Relaxed structures from a DFT study of Ni on Si's site at the 30° Shockley partial in Si (Fd-3m)

They can include metastable forms and reference structures, such as a clean host or a free molecule. Learned potentials proposed many of the starting structures, and made any amorphous part.

The defect in the dipole's cell (NiSi575), relaxed in r2SCAN:
576
Lattice="20.5541 -18.8822 0.9265 19.5229 18.8822 -0.7957 0 0 15.3992" pbc="T T T"
Si 11.991 9.036 -0.319
Si 27.57 9.811 -0.265
Si 16.499 5.891 -0.151
Si 25.381 6.671 -0.165
Si 25.361 9.019 -0.181
Si 14.226 9.831 -0.216
Si 14.246 12.207 -0.208
Si 16.551 3.534 -0.081
Si 23.225 3.53 -0.059
Si 23.172 5.882 -0.118
Si 18.725 6.669 -0.12
Si 18.705 9.026 -0.141
Si 20.93 9.806 -0.134
Si 20.938 12.163 -0.111
Si 23.159 12.948 -0.134
Si 16.493 12.964 -0.13
Si 16.546 15.324 -0.066
Si 23.194 15.304 -0.072
Si 21.018 2.741 -0.038
Si 18.791 16.111 -0.033
Si 12.382 -0.413 0.142
Si 18.923 -0.398 0.086
Si 14.554 0.389 0.071
Si 21.131 0.387 0.069
Si 12.424 -2.782 0.267
Si 25.757 -2.744 0.269
Si 28.089 -6.654 0.41
Si 10.289 -6.041 0.434
Si 10.285 -3.731 0.435
Si 30.321 -5.829 0.509
Si 30.331 -3.435 0.458
Si 8.05 -6.737 0.554
Si 5.879 -2.777 0.668
Si 32.596 -2.7 0.812
Si 5.955 -0.395 0.844
Si 3.792 0.409 0.93
Si 39.513 -0.401 1.033
Si 37.307 0.401 1.066
Si 32.788 -0.353 1.222
Si 4.064 2.764 1.156
Si 6.332 3.53 1.24
Si 6.376 5.896 1.318
Si 33.103 3.607 1.427
Si 33.128 5.943 1.477
Si 8.625 6.65 1.518
Si 28.699 6.702 1.615
Si 28.689 9.043 1.633
Si 10.874 9.845 1.579
Si 9.188 -0.627 1.716
Si 10.95 2.694 1.681
Si 30.895 2.872 1.666
Si 13.135 5.882 1.681
Si 15.353 9.041 1.725
Si 13.174 3.518 1.764
Si 26.531 3.557 1.821
Si 19.842 5.882 1.815
Si 26.497 5.904 1.755
Si 15.365 6.676 1.755
Si 22.059 6.664 1.808
Si 22.037 9.017 1.789
Si 17.587 9.815 1.778
Si 24.253 9.799 1.754
Si 24.253 12.147 1.774
Si 17.603 12.175 1.799
Si 19.834 12.956 1.82
Si 17.679 2.745 1.868
Si 24.339 2.748 1.874
Si 19.897 3.527 1.877
Si 19.884 15.313 1.885
Si 22.111 16.107 1.874
Si 15.602 -0.4 2.045
Si 22.261 -0.4 2.001
Si 28.81 -0.377 1.999
Si 11.248 0.366 2.038
Si 17.809 0.392 2.01
Si 24.458 0.396 1.982
Si 17.953 -16.119 2.08
Si 20.182 -15.323 2.066
Si 20.234 -12.966 2.143
Si 20.179 -3.536 2.119
Si 15.727 -2.756 2.131
Si 22.396 -2.752 2.129
Si 15.817 -12.162 2.199
Si 22.465 -12.18 2.163
Si 15.82 -9.813 2.227
Si 22.483 -9.82 2.196
Si 18.036 -9.028 2.191
Si 24.716 -9.04 2.245
Si 18.015 -6.675 2.18
Si 24.707 -6.678 2.227
Si 13.571 -5.911 2.242
Si 20.232 -5.891 2.173
Si 13.529 -3.557 2.193
Si 26.9 -3.527 2.233
Si 11.387 -9.075 2.345
Si 26.937 -5.889 2.307
Si 9.171 -2.888 2.327
Si 29.123 -2.704 2.316
Si 30.877 0.612 2.268
Si 29.2 -9.849 2.404
Si 11.376 -6.735 2.369
Si 31.449 -6.653 2.464
Si 6.944 -5.964 2.498
Si 6.963 -3.623 2.543
Si 33.697 -5.897 2.647
Si 33.745 -3.533 2.714
Si 7.257 0.362 2.694
Si 36.011 -2.769 2.8
Si 2.708 -0.405 2.839
Si 0.513 0.4 2.879
Si 36.279 -0.414 3.004
Si 34.115 0.392 3.067
Si 7.477 2.705 3.148
Si 34.197 2.767 3.294
Si 32.026 6.716 3.422
Si 9.747 3.433 3.536
Si 9.752 5.825 3.478
Si 11.991 9.033 3.532
Si 29.79 3.715 3.558
Si 29.787 6.022 3.554
Si 11.986 6.652 3.579
Si 14.23 9.816 3.642
Si 27.584 9.803 3.588
Si 14.318 2.737 3.732
Si 27.65 2.773 3.736
Si 16.492 5.891 3.7
Si 23.179 5.884 3.734
Si 18.72 6.668 3.73
Si 25.389 6.679 3.687
Si 18.703 9.026 3.708
Si 25.366 9.027 3.671
Si 20.929 9.809 3.716
Si 14.254 12.183 3.658
Si 20.942 12.167 3.737
Si 16.496 12.956 3.729
Si 23.166 12.951 3.714
Si 21.023 2.743 3.814
Si 16.543 3.531 3.771
Si 23.23 3.531 3.795
Si 16.551 15.315 3.798
Si 23.213 15.309 3.773
Si 18.791 16.107 3.826
Si 18.956 -0.395 3.933
Si 25.524 -0.397 3.945
Si 21.159 0.391 3.923
Si 27.694 0.407 3.894
Si 21.272 -16.116 3.983
Si 16.881 -15.313 4.032
Si 23.515 -15.323 4.013
Si 19.058 -2.749 4.034
Si 12.23 -0.43 4.048
Si 14.445 0.386 3.953
Si 16.916 -12.958 4.104
Si 23.573 -12.963 4.091
Si 19.135 -12.172 4.079
Si 19.144 -9.816 4.112
Si 21.368 -9.033 4.118
Si 21.35 -6.676 4.107
Si 16.903 -5.893 4.107
Si 23.575 -5.897 4.137
Si 16.85 -3.54 4.056
Si 23.525 -3.541 4.076
Si 12.417 -2.777 4.124
Si 25.745 -2.745 4.121
Si 25.816 -12.188 4.16
Si 12.508 -9.836 4.244
Si 25.842 -9.82 4.184
Si 14.713 -9.031 4.162
Si 14.694 -6.682 4.156
Si 28.082 -9.039 4.301
Si 28.092 -6.659 4.257
Si 10.247 -5.921 4.291
Si 10.227 -3.559 4.299
Si 30.344 -3.449 4.296
Si 8.048 -6.732 4.407
Si 30.33 -5.838 4.353
Si 5.919 -2.799 4.511
Si 32.633 -2.733 4.636
Si 6.128 -0.434 4.63
Si 3.918 0.39 4.731
Si 30.94 0.608 4.723
Si 39.503 -0.407 4.93
Si 33 -0.402 4.971
Si 37.317 0.399 4.98
Si 4.08 2.754 4.995
Si 6.344 3.518 5.074
Si 33.136 3.614 5.244
Si 6.383 5.888 5.159
Si 33.141 5.949 5.319
Si 30.938 2.86 5.378
Si 8.629 6.647 5.364
Si 10.873 9.846 5.43
Si 10.922 2.68 5.546
Si 13.125 5.873 5.536
Si 28.699 6.718 5.518
Si 28.689 9.053 5.511
Si 13.158 3.503 5.619
Si 26.5 5.9 5.608
Si 15.358 6.666 5.61
Si 15.352 9.031 5.583
Si 22.036 9.018 5.639
Si 17.587 9.807 5.63
Si 24.252 9.8 5.605
Si 24.248 12.147 5.629
Si 29.002 -0.35 5.733
Si 17.683 2.748 5.716
Si 24.347 2.745 5.727
Si 19.898 3.529 5.726
Si 26.544 3.548 5.66
Si 19.843 5.884 5.664
Si 22.061 6.665 5.657
Si 17.608 12.167 5.651
Si 19.839 12.953 5.671
Si 19.893 15.31 5.734
Si 22.122 16.107 5.718
Si 17.833 0.395 5.839
Si 17.958 -16.115 5.939
Si 20.184 -15.317 5.924
Si 15.636 -0.4 5.855
Si 22.259 -0.399 5.878
Si 24.458 0.392 5.87
Si 20.236 -12.96 5.997
Si 15.827 -12.155 6.044
Si 22.465 -12.173 6.017
Si 22.487 -9.813 6.047
Si 18.039 -9.025 6.043
Si 18.015 -6.672 6.035
Si 20.232 -5.889 6.026
Si 13.536 -3.558 6.043
Si 20.178 -3.535 5.972
Si 15.733 -2.754 5.974
Si 22.394 -2.753 5.983
Si 11.091 0.347 5.988
Si 15.824 -9.807 6.078
Si 24.72 -9.032 6.097
Si 24.716 -6.669 6.076
Si 13.577 -5.91 6.086
Si 26.922 -3.509 6.075
Si 29.157 -2.687 6.146
Si 11.389 -9.07 6.175
Si 11.38 -6.734 6.173
Si 26.95 -5.877 6.152
Si 29.2 -9.852 6.253
Si 31.445 -6.653 6.318
Si 9.144 -2.879 6.305
Si 6.94 -5.971 6.359
Si 6.945 -3.631 6.425
Si 33.695 -5.903 6.502
Si 33.742 -3.54 6.569
Si 2.778 -0.405 6.646
Si 7.089 0.391 6.646
Si 36.002 -2.767 6.656
Si 0.587 0.399 6.703
Si 36.191 -0.403 6.889
Si 9.14 -0.625 6.958
Si 34.002 0.426 6.953
Si 7.446 2.723 7.019
Si 34.171 2.785 7.147
Si 9.744 5.832 7.332
Si 32.034 6.714 7.269
Si 9.731 3.442 7.393
Si 29.864 3.538 7.386
Si 29.838 5.896 7.394
Si 11.982 6.655 7.431
Si 11.989 9.037 7.384
Si 25.384 6.672 7.535
Si 25.362 9.019 7.52
Si 14.228 9.821 7.497
Si 27.575 9.803 7.45
Si 14.252 12.191 7.515
Si 14.33 2.737 7.578
Si 27.671 2.768 7.575
Si 16.549 3.535 7.62
Si 23.228 3.528 7.643
Si 16.497 5.892 7.551
Si 23.175 5.881 7.585
Si 18.723 6.67 7.581
Si 18.704 9.027 7.561
Si 20.929 9.808 7.567
Si 20.937 12.165 7.591
Si 23.158 12.949 7.568
Si 16.498 12.956 7.576
Si 16.557 15.313 7.644
Si 23.193 15.305 7.63
Si 27.89 0.427 7.69
Si 21.021 2.741 7.664
Si 18.8 16.108 7.673
Si 21.288 -16.115 7.83
Si 12.379 -0.414 7.843
Si 18.929 -0.395 7.797
Si 25.671 -0.39 7.767
Si 14.551 0.389 7.773
Si 21.14 0.388 7.787
Si 16.87 -15.315 7.885
Si 23.528 -15.323 7.856
Si 23.58 -12.963 7.936
Si 19.134 -12.172 7.932
Si 16.844 -3.536 7.909
Si 23.54 -3.531 7.923
Si 19.053 -2.749 7.887
Si 16.913 -12.958 7.956
Si 25.823 -12.192 8.005
Si 19.147 -9.815 7.963
Si 25.845 -9.822 8.032
Si 14.709 -9.034 8.014
Si 21.371 -9.03 7.969
Si 14.685 -6.685 8.009
Si 21.358 -6.672 7.956
Si 16.896 -5.891 7.959
Si 23.584 -5.889 7.986
Si 12.423 -2.782 7.967
Si 25.767 -2.742 7.965
Si 12.496 -9.823 8.094
Si 28.084 -9.038 8.15
Si 28.091 -6.656 8.106
Si 10.289 -6.041 8.137
Si 10.284 -3.732 8.136
Si 30.335 -3.434 8.148
Si 30.325 -5.827 8.205
Si 8.052 -6.742 8.262
Si 5.878 -2.777 8.369
Si 32.619 -2.73 8.485
Si 5.951 -0.395 8.545
Si 3.786 0.409 8.633
Si 39.558 -0.407 8.749
Si 37.37 0.397 8.792
Si 32.923 -0.4 8.863
Si 4.063 2.764 8.857
Si 6.332 3.531 8.94
Si 6.376 5.897 9.018
Si 33.128 3.608 9.119
Si 33.14 5.943 9.171
Si 8.625 6.652 9.219
Si 30.938 2.832 9.337
Si 28.72 6.668 9.34
Si 28.699 9.019 9.349
Si 10.873 9.853 9.281
Si 9.185 -0.627 9.415
Si 10.949 2.694 9.381
Si 13.134 5.883 9.382
Si 26.506 5.896 9.448
Si 15.353 9.038 9.434
Si 13.172 3.518 9.464
Si 26.547 3.548 9.497
Si 19.841 5.882 9.515
Si 15.364 6.674 9.46
Si 22.059 6.664 9.507
Si 22.037 9.017 9.489
Si 17.587 9.814 9.482
Si 24.253 9.798 9.454
Si 24.254 12.147 9.475
Si 17.603 12.173 9.506
Si 19.835 12.955 9.524
Si 17.68 2.745 9.568
Si 24.356 2.742 9.567
Si 19.897 3.527 9.576
Si 19.885 15.312 9.592
Si 22.111 16.107 9.578
Si 15.599 -0.401 9.746
Si 22.311 -0.395 9.706
Si 28.945 -0.352 9.698
Si 11.245 0.366 9.738
Si 17.805 0.392 9.712
Si 24.533 0.393 9.688
Si 17.963 -16.117 9.784
Si 20.188 -15.319 9.77
Si 20.238 -12.962 9.846
Si 20.187 -3.531 9.82
Si 15.726 -2.756 9.832
Si 22.407 -2.749 9.829
Si 15.826 -12.157 9.898
Si 22.468 -12.177 9.865
Si 15.825 -9.81 9.927
Si 22.487 -9.817 9.897
Si 18.04 -9.025 9.891
Si 24.72 -9.036 9.946
Si 18.02 -6.672 9.881
Si 24.713 -6.673 9.926
Si 13.571 -5.912 9.944
Si 20.238 -5.886 9.873
Si 13.528 -3.558 9.894
Si 26.916 -3.52 9.927
Si 31.068 0.572 9.899
Si 26.945 -5.884 10.004
Si 9.17 -2.887 10.027
Si 29.14 -2.695 10.015
Si 29.2 -9.845 10.105
Si 11.389 -9.077 10.05
Si 11.376 -6.737 10.072
Si 31.444 -6.642 10.17
Si 6.944 -5.963 10.201
Si 6.962 -3.623 10.245
Si 33.691 -5.88 10.358
Si 33.729 -3.508 10.423
Si 7.255 0.364 10.394
Si 36.01 -2.769 10.501
Si 2.715 -0.405 10.552
Si 0.523 0.399 10.6
Si 36.314 -0.422 10.717
Si 34.152 0.373 10.749
Si 7.477 2.706 10.848
Si 34.197 2.746 10.988
Si 32.027 6.694 11.121
Si 9.747 3.434 11.236
Si 9.752 5.827 11.178
Si 11.989 9.037 11.233
Si 29.831 3.593 11.281
Si 29.815 5.937 11.277
Si 11.986 6.654 11.279
Si 14.226 9.825 11.346
Si 27.585 9.798 11.288
Si 14.317 2.737 11.431
Si 27.645 2.783 11.425
Si 16.492 5.887 11.401
Si 23.182 5.881 11.43
Si 18.719 6.667 11.43
Si 25.393 6.671 11.381
Si 18.704 9.025 11.409
Si 25.368 9.02 11.368
Si 20.929 9.808 11.416
Si 14.246 12.198 11.364
Si 20.943 12.166 11.438
Si 16.491 12.961 11.433
Si 23.167 12.95 11.414
Si 21.029 2.742 11.51
Si 16.542 3.528 11.471
Si 23.237 3.527 11.487
Si 16.54 15.32 11.503
Si 23.214 15.308 11.475
Si 18.783 16.108 11.53
Si 18.961 -0.397 11.626
Si 21.168 0.389 11.611
Si 27.837 0.447 11.62
Si 21.274 -16.115 11.688
Si 16.876 -15.317 11.734
Si 23.517 -15.321 11.716
Si 19.058 -2.751 11.732
Si 12.227 -0.431 11.747
Si 25.632 -0.39 11.658
Si 14.44 0.386 11.652
Si 16.914 -12.963 11.806
Si 23.575 -12.961 11.793
Si 19.134 -12.172 11.781
Si 19.146 -9.816 11.813
Si 21.371 -9.029 11.819
Si 21.357 -6.671 11.807
Si 16.901 -5.897 11.806
Si 23.585 -5.888 11.837
Si 16.85 -3.543 11.756
Si 23.541 -3.53 11.776
Si 12.416 -2.778 11.824
Si 25.771 -2.739 11.822
Si 25.817 -12.186 11.861
Si 12.506 -9.852 11.946
Si 25.843 -9.817 11.885
Si 14.71 -9.042 11.863
Si 14.692 -6.69 11.857
Si 28.081 -9.035 12.003
Si 28.088 -6.654 11.958
Si 10.246 -5.921 11.992
Si 10.226 -3.559 11.999
Si 30.325 -3.439 12.002
Si 8.048 -6.736 12.107
Si 30.318 -5.829 12.061
Si 5.919 -2.795 12.211
Ni 30.653 0.547 12.203
Si 32.564 -2.639 12.304
Si 6.132 -0.432 12.333
Si 3.924 0.391 12.438
Si 32.725 -0.219 12.517
Si 39.49 -0.407 12.647
Si 37.298 0.4 12.701
Si 4.083 2.756 12.697
Si 6.346 3.52 12.774
Si 33.059 3.508 12.942
Si 6.385 5.89 12.859
Si 33.099 5.878 13.018
Si 30.876 2.591 13.141
Si 8.63 6.65 13.064
Si 10.873 9.851 13.131
Si 10.923 2.68 13.245
Si 13.125 5.872 13.234
Si 28.703 6.694 13.209
Si 28.692 9.037 13.204
Si 13.158 3.503 13.318
Si 26.498 5.897 13.306
Si 15.359 6.666 13.309
Si 15.352 9.032 13.28
Si 22.036 9.016 13.336
Si 17.587 9.809 13.329
Si 24.252 9.796 13.302
Si 24.25 12.144 13.327
Si 17.684 2.746 13.413
Si 24.346 2.746 13.424
Si 19.9 3.528 13.422
Si 26.542 3.547 13.361
Si 19.844 5.882 13.361
Si 22.061 6.663 13.352
Si 17.607 12.169 13.35
Si 19.839 12.953 13.37
Si 19.891 15.311 13.433
Si 22.121 16.107 13.417
Si 15.634 -0.402 13.55
Si 17.831 0.393 13.53
Si 24.468 0.392 13.544
Si 17.952 -16.114 13.641
Si 20.181 -15.316 13.626
Si 22.264 -0.402 13.56
Si 29.072 -0.213 13.6
Si 20.236 -12.958 13.699
Si 15.795 -12.199 13.745
Si 22.467 -12.168 13.717
Si 22.491 -9.807 13.747
Si 18.025 -9.043 13.742
Si 18.008 -6.685 13.734
Si 20.227 -5.897 13.724
Si 13.535 -3.56 13.741
Si 20.176 -3.54 13.67
Si 15.732 -2.757 13.672
Si 22.395 -2.755 13.679
Si 11.092 0.347 13.688
Si 15.805 -9.838 13.777
Si 24.727 -9.021 13.797
Si 24.727 -6.652 13.778
Si 13.575 -5.914 13.784
Si 26.947 -3.468 13.783
Si 11.387 -9.078 13.872
Si 11.379 -6.74 13.871
Si 26.966 -5.851 13.857
Si 29.196 -2.614 13.868
Si 29.201 -9.848 13.952
Si 31.439 -6.646 14.017
Si 9.145 -2.877 14.004
Si 6.938 -5.966 14.054
Si 6.945 -3.628 14.122
Si 33.673 -5.851 14.188
Si 33.7 -3.462 14.252
Si 2.777 -0.406 14.349
Si 7.094 0.392 14.347
Si 35.974 -2.747 14.35
Si 0.584 0.399 14.407
Si 36.061 -0.378 14.563
Si 33.812 0.443 14.615
Si 9.144 -0.624 14.659
Si 7.449 2.724 14.718
Si 34.143 2.778 14.859
Si 9.745 5.833 15.031
Si 32.02 6.693 14.965
Si 9.733 3.443 15.092
Si 29.844 3.503 15.084
Si 29.825 5.876 15.09
Si 11.983 6.654 15.129
Si 14.331 2.737 15.276
Si 27.638 2.779 15.3
Si 27.781 0.433 15.43
Si 21.287 -16.115 15.529
Si 25.591 -0.396 15.478
Si 16.85 -15.323 15.584
Si 23.528 -15.323 15.555
Si 23.58 -12.963 15.636
Si 19.124 -12.177 15.63
Si 16.842 -3.541 15.606
Si 23.531 -3.537 15.622
Si 19.05 -2.752 15.583
Si 16.901 -12.968 15.656
Si 25.823 -12.191 15.704
Si 19.142 -9.821 15.662
Si 25.845 -9.821 15.731
Si 14.702 -9.045 15.711
Si 21.366 -9.034 15.668
Si 14.681 -6.692 15.707
Si 21.353 -6.676 15.655
Si 16.892 -5.896 15.657
Si 23.58 -5.893 15.685
Si 12.49 -9.838 15.79
Si 28.083 -9.037 15.85
